Relaxed structures from a DFT study of the aqueous equilibrium [Ni(C3H2O4)(H2O)4] ⇌ [Ni(C3H2O4)(OH)(H2O)3]⁻ + H⁺; ligand, in any protonation state: malonate

They can include metastable forms and fragments. Learned potentials proposed many of the starting structures.

A dissolved species (3 C, 10 H, 1 Ni and 8 O atoms, triplet), relaxed in B3LYP-D4 in a continuum of water:
22
pbc="F F F"
Ni -0.348 -0.107 -0.615
O 1.564 0.324 -0.165
C 2.055 0.381 1.017
O 3.275 0.515 1.236
C 1.099 0.327 2.211
C 0.065 -0.801 2.218
O -0.659 -0.973 1.176
O -0.06 -1.488 3.251
H 0.532 1.274 2.205
H 1.681 0.293 3.139
O -0.025 0.626 -2.572
O -1.072 1.782 0.018
O -2.341 -0.504 -1.209
O 0.19 -2.021 -1.372
H 1.055 -2.019 -1.812
H -1.493 2.278 -0.702
H -0.794 1.079 -2.954
H -2.416 -1.33 -1.713
H 0.283 -2.649 -0.637
H -2.931 -0.621 -0.447
H 0.697 1.275 -2.61
H -0.358 2.359 0.336

A dissolved species (3 C, 12 H, 1 Ni and 9 O atoms, triplet), relaxed in B3LYP-D4 in a continuum of water:
25
pbc="F F F"
Ni 0.556 0.995 -0.199
O -3.511 -2.184 0.028
C -2.281 -1.965 -0.039
O -1.687 -1.563 -1.096
C -1.427 -2.236 1.211
C -0.296 -1.24 1.405
O 0.844 -1.635 1.751
O -0.58 -0.014 1.181
H -2.074 -2.206 2.101
H -1.018 -3.256 1.137
O -1.269 1.275 -1.221
O 0.334 2.814 0.816
O 0.781 -0.735 -1.367
O 1.61 2.053 -1.664
O 2.238 0.518 0.946
H -1.667 0.378 -1.273
H -1.159 1.563 -2.141
H 0.513 2.73 1.767
H -0.57 3.164 0.76
H 1.454 -1.345 -1.027
H -0.103 -1.21 -1.281
H 2.096 1.472 -2.272
H 2.271 2.673 -1.315
H 3.023 0.285 0.425
H 1.922 -0.33 1.368

A dissolved species (3 C, 10 H, 1 Ni and 8 O atoms, triplet), relaxed in B3LYP-D4 in a continuum of water:
22
pbc="F F F"
Ni 0.234 0.194 0.63
O -1.08 0.934 -0.701
C -1.364 0.4 -1.83
O -2.293 0.807 -2.555
C -0.499 -0.76 -2.329
C -0.276 -1.919 -1.354
O 0.124 -1.651 -0.168
O -0.46 -3.084 -1.761
H 0.498 -0.339 -2.548
H -0.914 -1.146 -3.265
O 0.374 2.072 1.608
O -1.365 -0.256 1.959
O 1.595 -0.538 2.071
O 1.913 0.746 -0.536
H 0.188 2.815 1.011
H -0.276 2.158 2.325
H -1.431 -1.209 2.134
H -2.214 -0.019 1.551
H 1.619 -1.508 2.091
H 1.391 -0.27 2.982
H 2.569 1.254 -0.031
H 1.668 1.317 -1.282

A dissolved species (3 C, 12 H, 1 Ni and 9 O atoms, triplet), relaxed in B3LYP-D4 in a continuum of water:
25
pbc="F F F"
Ni 0.749 0.545 -0.657
O -3.891 -0.328 1.54
C -2.643 -0.396 1.495
O -1.869 0.6 1.704
C -2.005 -1.767 1.215
C -0.702 -1.687 0.438
O -0.699 -0.905 -0.573
O 0.299 -2.349 0.806
H -2.718 -2.379 0.641
H -1.838 -2.273 2.178
O -0.891 1.883 -0.665
O 2.113 2.124 -0.808
O 0.727 0.79 1.424
O 0.748 0.448 -2.746
O 2.222 -0.928 -0.416
H -1.446 1.601 0.096
H -0.646 2.804 -0.479
H 2.474 2.372 0.059
H 2.888 1.939 -1.363
H -0.235 0.651 1.683
H 1.239 0.119 1.901
H 0.306 -0.356 -3.066
H 1.63 0.431 -3.154
H 1.663 -1.639 0.009
H 2.524 -1.3 -1.26

A dissolved species with 12 outer waters (3 C, 34 H, 1 Ni and 20 O atoms, triplet), relaxed in B3LYP-D4 in a continuum of water:
58
pbc="F F F"
Ni 0.338 0.232 0.192
O -1.297 0.519 -1.019
C -1.325 0.396 -2.284
O -2.258 0.867 -2.981
C -0.177 -0.312 -2.993
C 0.459 -1.47 -2.231
O 0.999 -1.219 -1.099
O 0.455 -2.607 -2.748
H 0.602 0.454 -3.146
H -0.516 -0.651 -3.978
O -0.381 1.717 1.52
O -0.769 -1.237 1.194
O 2.03 -0.083 1.398
O 1.288 1.833 -0.824
H -0.713 2.452 0.945
H -1.154 1.374 2.038
H -0.371 -2.118 1.404
H -1.288 -0.929 1.96
H 2.423 -0.967 1.209
H 1.842 -0.057 2.374
H 2.019 2.172 -0.252
H 0.624 2.557 -0.847
O 2.733 -2.587 0.475
H 2.076 -3.048 1.04
H 2.163 -2.225 -0.249
O 0.366 -3.688 1.46
H 0.075 -4.339 2.115
H 0.32 -4.142 0.574
O -0.869 3.588 -0.369
H -0.786 4.534 -0.179
H -1.721 3.48 -0.867
O 3.343 -4.979 -0.836
H 3.288 -4.13 -0.338
H 3.702 -5.619 -0.202
O -2.463 0.457 2.675
H -3.065 0.62 1.902
H -2.944 0.735 3.468
O 0.527 -4.769 -1.027
H 1.481 -5.001 -0.99
H 0.503 -3.99 -1.636
O -3.671 0.822 0.289
H -3.98 1.706 0.034
H -2.825 0.72 -0.216
O -3.198 3.099 -1.696
H -2.948 2.287 -2.205
H -3.448 3.755 -2.364
O 3.271 2.367 1.027
H 2.78 2.792 1.76
H 3.09 1.415 1.186
O 1.617 0.255 4.046
H 0.735 -0.018 4.341
H 1.56 1.234 3.946
O 1.467 2.871 3.172
H 1.124 3.644 3.645
H 0.73 2.557 2.59
O -2.359 0.729 -5.72
H -2.315 0.767 -4.734
H -3.186 1.178 -5.946

A dissolved species (3 C, 11 H, 1 Ni and 9 O atoms, charge -1, triplet), relaxed in B3LYP-D4 in a continuum of water:
24
pbc="F F F"
Ni 0.82 -0.589 0.825
O -0.703 -0.654 -0.577
C -0.673 -0.008 -1.674
O 0.375 0.212 -2.339
C -1.983 0.58 -2.154
C -2.3 1.933 -1.48
O -1.534 2.358 -0.563
O -3.32 2.536 -1.891
H -1.966 0.738 -3.242
H -2.814 -0.103 -1.919
O 2.295 -0.345 -0.661
O 1.004 -2.566 1.08
O 0.519 1.497 0.881
O 2.298 -0.309 2.345
O -0.658 -0.947 2.387
H 2.719 -1.198 -0.847
H 1.684 -0.165 -1.439
H 0.648 -3.028 0.309
H -0.242 1.783 0.295
H 1.289 1.995 0.568
H 1.966 0.193 3.107
H 2.556 -1.172 2.707
H -1.564 -0.852 2.051
H -0.417 -1.889 2.227

A dissolved species (3 C, 9 H, 1 Ni and 8 O atoms, charge -1, triplet), relaxed in B3LYP-D4 in a continuum of water:
21
pbc="F F F"
Ni 0.09 -0.674 0.369
O -0.564 -0.223 -1.501
C -0.796 0.957 -1.937
O -1.308 1.183 -3.053
C -0.393 2.145 -1.06
C -0.912 2.115 0.38
O -0.698 1.068 1.08
O -1.499 3.125 0.823
H 0.709 2.134 -0.999
H -0.701 3.079 -1.542
O 0.966 -1.202 2.107
O 2.127 0.181 0.236
O 0.807 -2.52 -0.458
O -1.771 -1.664 0.75
H -2.489 -1.014 0.821
H 1.513 -2.905 0.086
H 0.616 -0.665 2.831
H 2.138 -0.272 1.121
H 2.709 -0.344 -0.336
H 1.199 -2.409 -1.339
H -1.743 -2.097 1.619

A dissolved species (3 C, 7 H, 1 Ni and 7 O atoms, charge -1, triplet), relaxed in B3LYP-D4 in a continuum of water:
18
pbc="F F F"
Ni 1.541 0.352 -0.225
O -0.408 1.137 -0.402
C -0.772 0.391 0.561
O 0.124 -0.185 1.254
C -2.222 0.074 0.773
C -2.64 -1.154 -0.076
O -1.761 -1.731 -0.784
O -3.842 -1.5 0
H -2.418 -0.162 1.829
H -2.853 0.924 0.478
O 3.242 0.334 -1.037
O 0.857 -1.372 -1.225
O 2.15 2.015 0.917
H 3.33 -0.379 -1.686
H -0.127 -1.499 -1.084
H 0.987 -1.333 -2.185
H 3.102 2.017 1.111
H 1.709 2.071 1.781

A dissolved species (3 C, 11 H, 1 Ni and 9 O atoms, charge -1, triplet), relaxed in B3LYP-D4 in a continuum of water:
24
pbc="F F F"
Ni -1.272 0.049 -0.165
O 0.472 0.596 0.792
C 1.561 0.884 0.196
O 1.622 1.494 -0.905
C 2.84 0.391 0.837
C 3.142 -1.081 0.481
O 4.224 -1.549 0.909
O 2.302 -1.732 -0.21
H 3.698 1 0.518
H 2.763 0.453 1.933
O -2.547 1.543 0.795
O -3.086 -0.47 -0.833
O -0.171 -1.461 -1.138
O -0.854 1.401 -1.735
O -1.584 -1.23 1.519
H -3.232 1.105 0.235
H 0.126 1.545 -1.561
H 0.756 -1.531 -0.764
H -3.169 -0.274 -1.777
H -1.157 -0.881 2.319
H -0.574 -2.333 -1.004
H -2.426 2.427 0.414
H -0.911 0.971 -2.603
H -2.523 -1.317 1.749

A dissolved species (3 C, 11 H, 1 Ni and 9 O atoms, charge -1, triplet), relaxed in B3LYP-D4 in a continuum of water:
24
pbc="F F F"
Ni -1.35 0.017 0.27
O 2.26 -1.525 -0.524
C 3.163 -0.642 -0.411
O 4.384 -0.89 -0.261
C 2.766 0.849 -0.462
C 1.283 1.045 -0.697
O 0.521 0.92 0.316
O 0.871 1.264 -1.868
H 3.356 1.329 -1.255
H 3.057 1.297 0.501
O -0.821 -0.705 2.231
O -2.179 1.774 1.178
O -3.112 -0.885 0.414
O -1.71 0.875 -1.641
O -0.392 -1.642 -0.648
H 0.088 -1.047 2.251
H -0.618 -2.471 -0.199
H -2.019 0.207 -2.272
H -1.687 2.053 1.968
H -3.249 -1.454 -0.356
H -3.076 1.582 1.496
H -1.381 -1.466 2.455
H 0.605 -1.566 -0.59
H -0.76 1.079 -1.896

A dissolved species (3 C, 7 H, 1 Ni and 7 O atoms, charge -1, triplet), relaxed in B3LYP-D4 in a continuum of water:
18
pbc="F F F"
Ni 0.607 0.605 0.056
O -1.038 0.659 -1.098
C -1.976 -0.214 -1.049
O -3.024 -0.123 -1.715
C -1.772 -1.435 -0.149
C -1.397 -1.123 1.301
O -0.389 -0.357 1.51
O -2.06 -1.638 2.221
H -2.669 -2.063 -0.172
H -0.933 -2.01 -0.579
O 1.338 2.222 -1.09
O 1.928 1.294 1.569
O 1.749 -0.768 -0.749
H 2.838 1.455 1.271
H 1.418 -1.64 -0.492
H 2.305 2.31 -1.111
H 1.067 2.168 -2.02
H 2.009 0.658 2.299

A dissolved species (3 C, 5 H, 1 Ni and 6 O atoms, charge -1, triplet), relaxed in B3LYP-D4 in a continuum of water:
15
pbc="F F F"
Ni 0.149 1.256 0.049
O -1.075 0.046 1.022
C -0.849 -1.196 1.262
O -1.689 -1.942 1.795
C 0.529 -1.757 0.907
C 1.016 -1.468 -0.514
O 0.969 -0.254 -0.933
O 1.467 -2.401 -1.201
H 0.548 -2.836 1.092
H 1.251 -1.277 1.592
O -1.257 1.791 -1.378
O 0.894 2.937 0.389
H -0.925 2.417 -2.043
H 0.551 3.659 -0.156
H -1.578 1.025 -1.883

A dissolved species (3 C, 7 H, 1 Ni and 7 O atoms, charge -1, triplet), relaxed in B3LYP-D4 in a continuum of water:
18
pbc="F F F"
Ni 1.737 -0.802 -0.361
O 0.618 -0.06 1.1
C -0.658 -0.186 1.133
O -1.272 -1.194 0.708
C -1.438 1 1.649
C -1.704 2.04 0.536
O -1.139 1.894 -0.591
O -2.475 2.984 0.826
H -0.874 1.512 2.444
H -2.406 0.682 2.059
O 0.854 0.531 -1.611
O 3.389 -1.497 -0.929
O 0.578 -2.468 -0.623
H 4.082 -0.822 -0.963
H 0.349 -2.641 -1.55
H 0.556 0.172 -2.461
H 0.065 1.007 -1.199
H -0.262 -2.154 -0.167

A dissolved species (3 C, 5 H, 1 Ni and 6 O atoms, charge -1, triplet), relaxed in B3LYP-D4 in a continuum of water:
15
pbc="F F F"
Ni -1.253 -0.112 -0.269
O 0.116 1.122 -0.979
C 1.226 1.41 -0.397
O 2.097 2.124 -0.925
C 1.454 0.882 1.019
C 1.198 -0.611 1.225
O 0.088 -1.1 0.797
O 2.047 -1.294 1.823
H 0.741 1.417 1.673
H 2.468 1.132 1.348
O -3.122 -0.154 -0.084
O -1.258 -1.337 -1.939
H -3.432 0.361 0.676
H -0.422 -1.819 -2.057
H -1.948 -2.02 -1.912

A dissolved species (3 C, 11 H, 1 Ni and 9 O atoms, charge -1, triplet), relaxed in B3LYP-D4 in a continuum of water:
24
pbc="F F F"
Ni -0.405 1.118 0.601
O -0.809 -0.787 -0.088
C -0.569 -1.184 -1.275
O -0.671 -0.455 -2.298
C -0.066 -2.603 -1.428
C 1.451 -2.719 -1.166
O 1.963 -3.852 -1.337
O 2.094 -1.69 -0.8
H -0.264 -2.982 -2.441
H -0.574 -3.264 -0.709
O 0.044 0.327 2.578
O 0.009 2.821 1.558
O -0.894 1.948 -1.28
O -2.455 1.3 1.184
O 1.587 0.806 -0.044
H 0.321 1.237 2.814
H 0.857 -0.203 2.593
H 0.802 3.231 1.187
H -0.186 2.525 -1.603
H -0.842 1.11 -1.833
H -2.566 1.985 1.863
H -2.801 0.488 1.588
H 2.232 0.986 0.656
H 1.742 -0.144 -0.321

A dissolved species (3 C, 9 H, 1 Ni and 8 O atoms, charge -1, triplet), relaxed in B3LYP-D4 in a continuum of water:
21
pbc="F F F"
Ni -0.472 -0.037 -0.441
O 1.438 -0.733 -0.558
C 2.32 -0.566 0.351
O 3.447 -1.104 0.315
C 1.99 0.365 1.521
C 0.687 0.066 2.266
O -0.391 -0.031 1.586
O 0.72 -0.043 3.51
H 2.824 0.372 2.231
H 1.885 1.378 1.098
O -2.57 0.389 -0.375
O -0.581 0.064 -2.651
O -1.107 -2.097 -0.376
O 0.001 1.875 -0.907
H -2.749 1.317 -0.594
H -0.679 2.481 -0.584
H -1.494 0.052 -2.976
H -0.323 -2.67 -0.391
H -2.925 0.271 0.522
H -1.621 -2.358 -1.158
H -0.4 1.009 -2.39

A dissolved species (3 C, 7 H, 1 Ni and 7 O atoms, charge -1, triplet), relaxed in B3LYP-D4 in a continuum of water:
18
pbc="F F F"
Ni -0.776 0.199 -0.313
O 0.19 -1.561 -0.262
C 1.276 -1.761 0.389
O 1.81 -2.882 0.491
C 1.953 -0.555 1.043
C 1.056 0.274 1.965
O -0.057 0.703 1.494
O 1.445 0.522 3.123
H 2.844 -0.882 1.589
H 2.272 0.114 0.224
O -2.305 1.62 0.009
O 0.252 1.27 -1.591
O -2.136 -0.721 -1.658
H -2.002 2.386 0.522
H 1.106 0.841 -1.739
H -1.711 -1.431 -2.166
H -2.522 -0.128 -2.323
H -2.697 1.992 -0.798

A dissolved species (3 C, 11 H, 1 Ni and 9 O atoms, charge -1, triplet), relaxed in B3LYP-D4 in a continuum of water:
24
pbc="F F F"
Ni -0.964 0.499 -0.58
O 1.071 0.142 -0.546
C 1.58 -0.988 -0.254
O 1.064 -2.098 -0.558
C 2.846 -0.971 0.575
C 2.555 -0.824 2.084
O 3.546 -0.876 2.852
O 1.357 -0.661 2.469
H 3.481 -0.121 0.281
H 3.422 -1.896 0.43
O -1.029 -0.181 1.414
O -1.165 1.345 -2.386
O -1.376 -1.468 -1.227
O -0.571 2.433 0.248
O -3.104 0.934 -0.645
H -0.112 -0.387 1.764
H -0.996 0.703 -3.09
H -1.524 -1.493 -2.185
H -1.149 2.655 0.995
H -2.86 1.281 -1.537
H -1.532 -1.005 1.502
H -0.462 -1.863 -1.078
H -0.73 3.128 -0.41
H -3.349 1.713 -0.12

A dissolved species with 12 outer waters (3 C, 33 H, 1 Ni and 20 O atoms, charge -1, triplet), relaxed in B3LYP-D4 in a continuum of water:
57
pbc="F F F"
Ni 0.677 -0.402 0.661
O 0.019 -0.004 -1.226
C -0.027 1.124 -1.791
O -0.417 1.264 -2.983
C 0.441 2.364 -1.035
C -0.058 2.482 0.401
O 0.167 1.525 1.209
O -0.655 3.534 0.744
H 1.541 2.298 -0.989
H 0.178 3.265 -1.597
O 1.322 -0.921 2.527
O 2.67 0.204 0.147
O 1.192 -2.397 0.049
O -1.323 -1.024 1.04
H -1.996 -0.302 0.92
H 2.098 -2.535 0.405
H 1.505 -0.119 3.036
H 3.281 -0.404 0.6
H 2.838 0.057 -0.821
H 1.252 -2.472 -0.936
H -1.393 -1.345 1.966
O -2.253 -3.396 -0.167
H -2.01 -2.489 0.119
H -1.662 -3.938 0.393
O -3.159 0.883 0.546
H -3.12 1.61 1.219
H -4.065 0.544 0.588
O -0.181 -4.292 1.617
H -0.425 -3.697 2.359
H 0.34 -3.704 1.027
O -0.92 1.253 3.721
H -1.103 0.302 3.78
H -0.483 1.361 2.842
O -0.612 -1.236 -4.068
H -0.573 -0.306 -3.717
H -0.422 -1.159 -5.015
O 3.414 -2.174 1.668
H 3.8 -2.823 2.273
H 2.655 -1.72 2.167
O -0.749 3.677 -4.227
H -0.625 3.479 -5.167
H -0.61 2.811 -3.769
O -0.716 -2.19 3.424
H 0.141 -1.678 3.189
H -0.857 -2.092 4.376
O -2.775 2.88 2.394
H -2.305 2.31 3.042
H -2.031 3.244 1.858
O 1.379 -2.452 -2.679
H 0.629 -2.069 -3.211
H 1.641 -3.267 -3.131
O 3.04 -0.263 -2.488
H 2.525 -1.095 -2.625
H 3.952 -0.484 -2.728
O -1.704 5.33 -1.043
H -1.305 4.682 -0.413
H -2.162 5.968 -0.477

A dissolved species with 12 outer waters (3 C, 33 H, 1 Ni and 20 O atoms, charge -1, triplet), relaxed in B3LYP-D4 in a continuum of water:
57
pbc="F F F"
Ni -0.161 -0.556 -0.039
O -0.461 0.386 -1.862
C -0.573 1.633 -2.073
O -0.195 2.175 -3.144
C -1.191 2.54 -1.013
C -1.82 1.864 0.196
O -1.092 1.049 0.864
O -2.992 2.146 0.523
H -0.378 3.187 -0.644
H -1.921 3.193 -1.51
O 0.229 -1.502 1.719
O 1.74 0.456 0.049
O 0.753 -2.125 -1.156
O -2.038 -1.498 -0.26
H -2.695 -1.149 0.395
H 0.998 -2.86 -0.554
H -0.489 -1.351 2.35
H 2.235 0.076 0.814
H 2.246 0.205 -0.762
H 1.58 -1.78 -1.559
H -2.012 -2.477 -0.126
O 1.57 0.476 -4.436
H 0.982 1.154 -4.02
H 0.964 -0.289 -4.529
O -3.824 -0.393 1.518
H -3.595 0.54 1.306
H -3.414 -0.564 2.398
O 0.679 -3.892 0.939
H 0.501 -2.984 1.381
H 1.257 -4.395 1.529
O -0.197 4.896 -3.449
H -0.206 3.913 -3.34
H 0.249 5.045 -4.296
O 2.503 -0.61 2.437
H 3.126 -1.327 2.621
H 1.588 -1.04 2.249
O -1.883 -4.22 0.109
H -0.943 -4.264 0.414
H -1.895 -4.673 -0.747
O -0.977 1.276 3.563
H -0.009 1.412 3.694
H -1.071 1.208 2.581
O 1.773 1.767 3.622
H 2.124 0.897 3.322
H 1.786 2.309 2.8
O 2.792 -0.568 -2.239
H 2.427 -0.159 -3.069
H 3.733 -0.73 -2.403
O -0.509 -1.401 -3.945
H -0.531 -0.764 -3.189
H -0.155 -2.211 -3.547
O -2.588 -0.858 3.99
H -1.899 -0.147 3.936
H -2.097 -1.692 4.019
O 1.715 3.028 1.109
H 1.722 2.175 0.616
H 2.535 3.474 0.85

A dissolved species with 12 outer waters (3 C, 35 H, 1 Ni and 21 O atoms, charge -1, triplet), relaxed in B3LYP-D4 in a continuum of water:
60
pbc="F F F"
Ni 0.614 -1.148 0.6
O -0.556 -1.154 -1.156
C -0.391 -0.381 -2.151
O 0.735 -0.079 -2.626
C -1.636 0.272 -2.741
C -1.869 1.618 -2.036
O -2.09 1.583 -0.783
O -1.805 2.671 -2.715
H -1.512 0.435 -3.816
H -2.509 -0.368 -2.552
O 2.301 -0.53 -0.521
O 1.006 -3.138 0.424
O 0.054 0.876 0.876
O 1.822 -0.96 2.333
O -1.11 -1.555 1.796
H 3.065 -1.162 -0.546
H 1.93 -0.441 -1.437
H 1.21 -3.327 -0.503
H -0.679 1.127 0.27
H 0.816 1.475 0.654
H 1.257 -0.959 3.143
H 2.386 -1.764 2.393
H -1.909 -1.074 1.447
H -1.32 -2.514 1.694
O 0.813 2.408 -3.839
H -0.113 2.659 -3.645
H 0.86 1.485 -3.491
O 3.157 -3.302 1.791
H 3.272 -4.143 2.256
H 2.289 -3.37 1.245
O 2.182 3.801 -1.926
H 3.051 4.024 -2.29
H 1.713 3.316 -2.654
O 4.398 -2.255 -0.388
H 5.216 -1.786 -0.163
H 4.116 -2.706 0.447
O 2.344 2.138 0.263
H 2.307 2.722 -0.534
H 2.578 1.247 -0.075
O -2.777 -2.751 -0.908
H -1.987 -2.188 -1.087
H -2.442 -3.384 -0.241
O -1.482 5.052 -1.317
H -1.838 4.79 -0.445
H -1.595 4.227 -1.846
O -0.132 -0.917 4.263
H -0.659 -1.175 3.469
H -0.159 -1.689 4.848
O -3.287 -0.429 0.652
H -2.874 0.259 0.077
H -3.341 -1.226 0.082
O -1.276 -4.161 1.052
H -0.33 -3.887 0.785
H -1.198 -4.928 1.637
O -1.364 2.118 2.997
H -1.851 2.702 2.377
H -0.794 1.596 2.396
O -2.589 3.616 0.921
H -3.547 3.741 0.996
H -2.471 2.892 0.249

A dissolved species with 12 outer waters (3 C, 35 H, 1 Ni and 21 O atoms, charge -1, triplet), relaxed in B3LYP-D4 in a continuum of water:
60
pbc="F F F"
Ni 0.969 -1.058 0.589
O -0.066 -1.238 -1.239
C 0.221 -0.574 -2.288
O 1.395 -0.261 -2.619
C -0.948 -0.095 -3.126
C -1.688 1.042 -2.41
O -1.024 1.783 -1.63
O -2.916 1.196 -2.659
H -0.597 0.296 -4.092
H -1.646 -0.92 -3.317
O 2.803 -0.688 -0.435
O 1.353 -3.047 0.744
O 0.47 0.979 0.486
O 1.987 -0.719 2.41
O -0.816 -1.392 1.695
H 3.274 -1.559 -0.485
H 2.444 -0.515 -1.35
H 0.663 -3.557 0.297
H 0.046 1.282 -0.354
H 1.167 1.64 0.747
H 1.603 0.003 2.962
H 1.912 -1.548 2.937
H -1.637 -0.896 1.48
H -1.055 -2.328 1.616
O -4.255 1.789 -0.323
H -3.683 2.535 -0.03
H -3.87 1.571 -1.206
O -1.351 1.789 2.343
H -0.725 1.445 1.657
H -2.108 1.176 2.278
O 2.263 2.651 1.567
H 3.103 2.173 1.364
H 1.992 2.344 2.457
O -2.712 -2.048 -0.856
H -1.778 -1.773 -1.001
H -3.016 -1.45 -0.147
O 3.67 -3.254 -0.377
H 2.763 -3.294 0.085
H 4.323 -3.441 0.314
O -2.133 3.542 0.211
H -1.866 3.09 1.039
H -1.732 2.982 -0.497
O -4.471 -0.717 -3.824
H -4.824 -0.315 -4.631
H -3.877 -0.026 -3.438
O -3.26 -0.135 1.28
H -3.977 -0.454 1.848
H -3.665 0.565 0.692
O 4.425 1.148 0.785
H 3.884 0.49 0.282
H 4.977 1.587 0.121
O 1.9 1.574 -4.595
H 2.866 1.64 -4.629
H 1.72 0.904 -3.892
O 1.615 -3.285 3.313
H 1.493 -3.329 2.307
H 2.423 -3.785 3.5
O 0.97 1.433 3.788
H 0.035 1.56 3.5
H 0.971 1.492 4.755
